Relaxed structures from a DFT study of interstitial Na at the intrinsic stacking fault on (111) in GaP (F-43m)

They can include metastable forms, forms that only their symmetry keeps from distorting, and reference structures, such as a clean host or a free molecule. Many lattices were held, and may come from another functional. Learned potentials proposed many of the starting structures, and made any amorphous part.

A periodic cell with the fault and a point defect at one site (96 Ga, 1 Na and 96 P atoms, charge +1), relaxed in r2SCAN:
193
Lattice="11.5961 -6.695 0 0 13.3901 0 0 0 25.2799" pbc="T T T"
P 5.797 -3.347 2.346
P 9.663 -3.349 2.346
P 3.864 -0.001 2.349
P 1.931 3.347 2.349
P 5.797 3.347 2.349
P 9.661 3.346 2.346
P -0.001 6.694 2.346
P 7.728 6.694 2.346
P 1.931 10.042 2.346
P 7.732 -0.003 2.353
P 3.864 6.698 2.353
P 11.592 6.692 2.353
Ga 11.595 -4.464 3.134
Ga 5.797 -1.117 3.134
Ga 9.665 -1.119 3.134
Ga 3.864 2.231 3.134
Ga 7.73 2.23 3.134
Ga 11.595 2.231 3.131
Ga 1.932 5.578 3.134
Ga 5.797 5.579 3.134
Ga 9.659 5.576 3.134
Ga 3.864 8.929 3.134
Ga 7.729 8.926 3.131
Ga 1.931 12.273 3.134
P 1.932 -1.116 5.499
P 5.796 -1.116 5.499
P 9.664 -1.118 5.498
P 0 2.231 5.499
P 3.865 2.231 5.5
P 7.729 2.231 5.499
P 11.595 2.231 5.496
P 1.932 5.577 5.499
P 5.797 5.578 5.499
P 9.661 5.577 5.498
P 3.864 8.928 5.498
P 7.729 8.926 5.496
Ga 3.864 -2.231 6.283
Ga 7.73 -2.232 6.278
Ga 1.932 1.115 6.283
Ga 5.797 1.115 6.283
Ga 9.662 1.115 6.278
Ga 0 4.462 6.283
Ga 3.864 4.463 6.283
Ga 7.729 4.462 6.283
Ga 1.932 7.81 6.278
Ga 5.796 7.81 6.278
Ga 9.662 7.81 6.278
Ga -0.001 11.158 6.278
P 9.664 -5.58 8.644
P 7.73 -2.231 8.644
P 9.662 1.115 8.644
P 1.933 7.81 8.644
P 5.797 7.81 8.644
P 0 11.159 8.644
P 3.864 -2.232 8.65
P 11.595 -2.232 8.65
P 1.932 1.116 8.651
P 5.798 1.116 8.652
P 3.865 4.463 8.652
P 7.731 4.463 8.65
Ga 9.659 -3.349 9.429
Ga -0.001 -0.001 9.434
Ga 3.865 -0.001 9.437
Ga 7.731 -0.001 9.435
Ga 11.595 0.003 9.429
Ga 1.932 3.348 9.437
Ga 5.798 3.348 9.437
Ga 9.667 3.346 9.429
Ga 3.865 6.696 9.435
Ga 7.731 6.698 9.429
Ga 1.93 10.04 9.429
Ga 5.8 10.04 9.429
P 9.655 -3.35 11.809
P 3.865 -0.001 11.822
P 7.734 -0.002 11.817
P 11.594 0.009 11.809
P 1.931 3.349 11.822
P 5.8 3.349 11.823
P 9.672 3.345 11.809
P 3.865 6.7 11.816
P 7.733 6.704 11.809
P 11.593 6.693 11.816
P 1.926 10.037 11.809
P 5.805 10.037 11.809
Ga 9.664 -5.577 12.609
Ga 7.728 -2.232 12.609
Ga 11.583 -2.224 12.571
Ga 1.927 1.113 12.601
Ga 5.804 1.113 12.601
Ga 9.662 1.118 12.61
Ga 3.865 4.471 12.601
Ga 7.744 4.471 12.572
Ga 1.931 7.809 12.609
Ga 5.799 7.809 12.609
Ga 3.865 11.144 12.571
Ga 0.002 11.158 12.609
P 9.672 -5.567 14.991
P 7.717 -2.229 14.991
P 11.498 -2.175 14.955
P 1.92 1.109 14.986
P 5.812 1.108 14.985
P 9.655 1.128 14.991
P 3.865 4.48 14.986
P 7.829 4.52 14.955
P 1.927 7.799 14.991
P 5.804 7.799 14.991
P 3.865 11.046 14.954
P 0.014 11.161 14.991
Ga 3.866 -0.183 15.728
Ga 1.775 3.44 15.729
Ga 5.956 3.439 15.728
Ga 9.628 -3.351 15.802
Ga 7.74 -0.005 15.798
Ga 11.582 0.034 15.801
Ga 9.7 3.344 15.802
Ga 3.865 6.707 15.797
Ga 7.745 6.729 15.801
Ga 11.587 6.69 15.798
Ga 1.911 10.014 15.801
Ga 5.82 10.015 15.801
Na 3.865 2.231 16.581
P 11.594 -6.695 18.16
P 9.658 -3.345 18.162
P 3.865 -0.019 18.171
P 7.732 0 18.16
P 11.591 0.003 18.162
P 1.915 3.358 18.172
P 5.814 3.358 18.171
P 9.667 3.35 18.162
P 3.865 6.698 18.16
P 7.734 6.698 18.162
P 1.932 10.039 18.162
P 5.798 10.039 18.162
Ga 7.73 -4.463 18.96
Ga 11.581 -4.469 18.96
Ga 5.81 -1.125 18.96
Ga 9.662 -1.115 18.957
Ga 7.744 2.226 18.96
Ga 1.93 5.596 18.96
Ga 5.799 5.596 18.96
Ga 9.663 5.58 18.957
Ga -0.001 8.927 18.96
Ga 3.865 8.927 18.957
Ga 1.92 12.265 18.96
Ga 3.865 2.232 19.144
P 7.729 -4.463 21.321
P 11.59 -4.462 21.321
P 5.799 -1.12 21.322
P 9.662 -1.116 21.319
P 7.734 2.233 21.321
P 11.595 2.232 21.321
P 1.929 5.583 21.321
P 5.799 5.583 21.321
P 9.662 5.579 21.319
P 3.864 8.927 21.318
P 1.93 12.27 21.321
P 3.864 2.232 21.439
Ga 7.734 -2.233 22.114
Ga 11.593 -2.23 22.113
Ga 1.9 1.098 22.139
Ga 5.828 1.098 22.138
Ga 9.666 1.114 22.114
Ga 3.864 4.5 22.138
Ga 7.731 4.465 22.113
Ga 11.591 4.461 22.113
Ga 1.932 7.816 22.113
Ga 5.797 7.815 22.113
Ga 9.658 7.809 22.113
Ga 3.864 11.157 22.113
P 7.73 -2.233 24.475
P 11.593 -2.232 24.474
P 1.924 1.111 24.493
P 5.803 1.112 24.492
P 9.662 1.114 24.475
P 3.863 4.471 24.492
P 7.73 4.463 24.474
P 11.593 4.462 24.475
P 1.931 7.812 24.474
P 5.796 7.812 24.475
P 9.661 7.809 24.475
P 3.863 11.157 24.474
Ga 5.797 -3.347 25.263
Ga 9.662 -3.35 25.263
Ga 3.864 -0.005 25.267
Ga 7.737 -0.005 25.273
Ga 1.927 3.349 25.267
Ga 5.8 3.349 25.267
Ga 9.661 3.346 25.263
Ga -0.001 6.695 25.263
Ga 3.863 6.704 25.272
Ga 7.728 6.695 25.263
Ga 11.586 6.69 25.273
Ga 1.93 10.043 25.263

A periodic cell with the fault and a point defect at one site (96 Ga, 1 Na and 96 P atoms, charge +1), relaxed in r2SCAN:
193
Lattice="11.5961 -6.695 0 0 13.3901 0 0 0 25.2799" pbc="T T T"
P 5.803 -3.346 2.353
P 9.669 -3.346 2.355
P 0.005 0.002 2.353
P 3.869 0.002 2.352
P 7.736 0.002 2.353
P 1.937 3.349 2.352
P 5.801 3.349 2.355
P 9.667 3.349 2.353
P 0.004 6.698 2.353
P 3.87 6.698 2.353
P 7.734 6.697 2.353
P 1.937 10.046 2.355
Ga 7.735 -4.461 3.139
Ga 1.937 -1.113 3.139
Ga 5.803 -1.114 3.137
Ga 9.668 -1.114 3.139
Ga 0.005 2.234 3.139
Ga 3.869 2.233 3.14
Ga 7.735 2.234 3.139
Ga 1.937 5.582 3.137
Ga 5.802 5.582 3.138
Ga 9.667 5.581 3.137
Ga 0.004 8.929 3.139
Ga 3.87 8.929 3.139
P 7.734 -4.461 5.502
P 1.937 -1.113 5.504
P 5.802 -1.114 5.502
P 9.667 -1.113 5.502
P 0.004 2.234 5.503
P 3.869 2.234 5.504
P 7.735 2.234 5.502
P 1.937 5.581 5.502
P 5.803 5.582 5.502
P 9.668 5.581 5.502
P 0.004 8.928 5.502
P 3.869 8.928 5.502
Ga 9.666 -5.577 6.284
Ga 3.87 -2.231 6.284
Ga 7.735 -2.229 6.285
Ga 1.937 1.118 6.287
Ga 5.803 1.118 6.284
Ga 9.667 1.118 6.285
Ga 0.003 4.466 6.284
Ga 3.87 4.467 6.284
Ga 7.735 4.466 6.285
Ga 1.937 7.813 6.285
Ga 5.802 7.813 6.285
Ga 0.004 11.159 6.284
P 9.664 -5.576 8.649
P 3.87 -2.233 8.649
P 5.805 1.119 8.649
P 0.001 4.468 8.649
P 3.872 4.468 8.649
P 0.003 11.157 8.649
P 7.734 -2.229 8.651
P 1.937 1.118 8.654
P 9.667 1.118 8.651
P 7.735 4.466 8.651
P 1.937 7.813 8.651
P 5.802 7.813 8.651
Ga 5.804 -3.346 9.439
Ga 9.667 -3.345 9.437
Ga 3.875 -0.001 9.428
Ga 7.737 0.001 9.439
Ga 9.666 3.349 9.439
Ga 1.937 3.356 9.428
Ga 5.803 3.35 9.436
Ga 0.004 6.699 9.439
Ga 3.87 6.699 9.439
Ga 7.733 6.696 9.439
Ga 11.595 6.694 9.428
Ga 1.937 10.044 9.437
P 5.805 -3.347 11.819
P 9.665 -3.344 11.817
P 3.883 -0.006 11.809
P 7.738 0.001 11.819
P 9.664 3.348 11.819
P 1.937 3.365 11.809
P 5.805 3.351 11.817
P 0.004 6.701 11.819
P 3.87 6.701 11.819
P 7.731 6.696 11.819
P 11.587 6.689 11.809
P 1.937 10.042 11.817
Ga 1.937 1.118 12.518
Ga 9.659 -5.574 12.603
Ga 7.734 -2.229 12.613
Ga 11.593 -2.225 12.603
Ga 5.809 1.121 12.603
Ga 9.667 1.118 12.614
Ga 3.876 4.47 12.603
Ga 7.736 4.466 12.613
Ga 1.937 7.812 12.613
Ga 5.802 7.813 12.614
Ga 0.003 11.152 12.603
Ga 3.87 11.152 12.603
P 1.937 1.118 14.895
P 7.738 -2.231 14.995
P 11.583 -2.209 14.986
P 5.829 1.124 14.986
P 9.668 1.118 14.995
P 11.593 4.44 14.986
P 3.888 4.485 14.986
P 7.733 4.464 14.995
P 1.937 7.817 14.995
P 5.803 7.813 14.995
P 9.642 7.82 14.986
P 3.878 11.136 14.986
Ga 3.936 -0.035 15.742
Ga 1.938 3.426 15.742
Ga 11.534 6.659 15.742
Ga 5.816 -3.353 15.791
Ga 9.667 -3.344 15.791
Ga 7.749 -0.005 15.791
Ga 9.655 3.342 15.791
Ga 5.804 3.351 15.791
Ga 0.005 6.713 15.791
Ga 3.87 6.713 15.791
Ga 7.722 6.69 15.791
Ga 1.938 10.044 15.791
Na 1.935 1.117 17.381
P 9.645 -3.332 18.159
P 3.961 -0.05 18.2
P 7.752 0.003 18.159
P 11.592 0.017 18.159
P 9.659 3.335 18.159
P 5.826 3.363 18.158
P 1.937 3.455 18.2
P 11.508 6.644 18.201
P 3.878 6.712 18.159
P 7.718 6.698 18.159
P 1.937 10.018 18.159
P 5.811 10.03 18.159
Ga 11.536 -4.424 19.011
Ga 5.886 -1.162 18.994
Ga 9.675 -1.106 18.965
Ga 7.738 2.224 18.965
Ga 11.59 2.236 18.966
Ga 3.935 2.271 19.01
Ga 9.583 5.533 18.994
Ga 5.795 5.59 18.965
Ga 1.937 5.678 18.994
Ga 3.88 8.931 18.965
Ga 7.732 8.919 18.965
Ga 1.937 12.202 19.011
P 7.734 -4.462 21.326
P 5.813 -1.12 21.344
P 9.668 -1.112 21.326
P 7.736 2.233 21.326
P 1.937 5.594 21.344
P 5.802 5.583 21.326
P 9.658 5.576 21.345
P 0.003 8.928 21.326
P 3.871 8.928 21.326
P 11.594 -4.457 21.352
P 3.877 2.238 21.352
P 1.937 12.269 21.353
Ga 3.878 -2.238 22.129
Ga 7.745 -2.235 22.13
Ga 1.938 1.119 22.122
Ga 5.814 1.115 22.129
Ga 9.668 1.119 22.12
Ga 0.001 4.477 22.129
Ga 3.873 4.478 22.129
Ga 7.726 4.46 22.13
Ga 11.592 4.457 22.129
Ga 1.938 7.825 22.13
Ga 5.803 7.813 22.12
Ga 9.656 7.811 22.129
P 9.667 -5.578 24.486
P 3.873 -2.23 24.486
P 7.74 -2.231 24.487
P 1.938 1.119 24.481
P 5.806 1.117 24.486
P 9.669 1.119 24.481
P 0.006 4.469 24.486
P 3.871 4.469 24.486
P 7.732 4.464 24.488
P 1.938 7.818 24.487
P 5.803 7.813 24.48
P 0.003 11.16 24.486
Ga 5.806 -3.347 25.273
Ga 9.671 -3.345 25.275
Ga 0.005 0.002 25.271
Ga 3.872 0.002 25.271
Ga 7.739 0.002 25.272
Ga 5.802 3.349 25.275
Ga 9.667 3.349 25.273
Ga 1.938 3.352 25.271
Ga 0.005 6.701 25.273
Ga 3.871 6.701 25.272
Ga 7.734 6.697 25.273
Ga 1.939 10.048 25.275
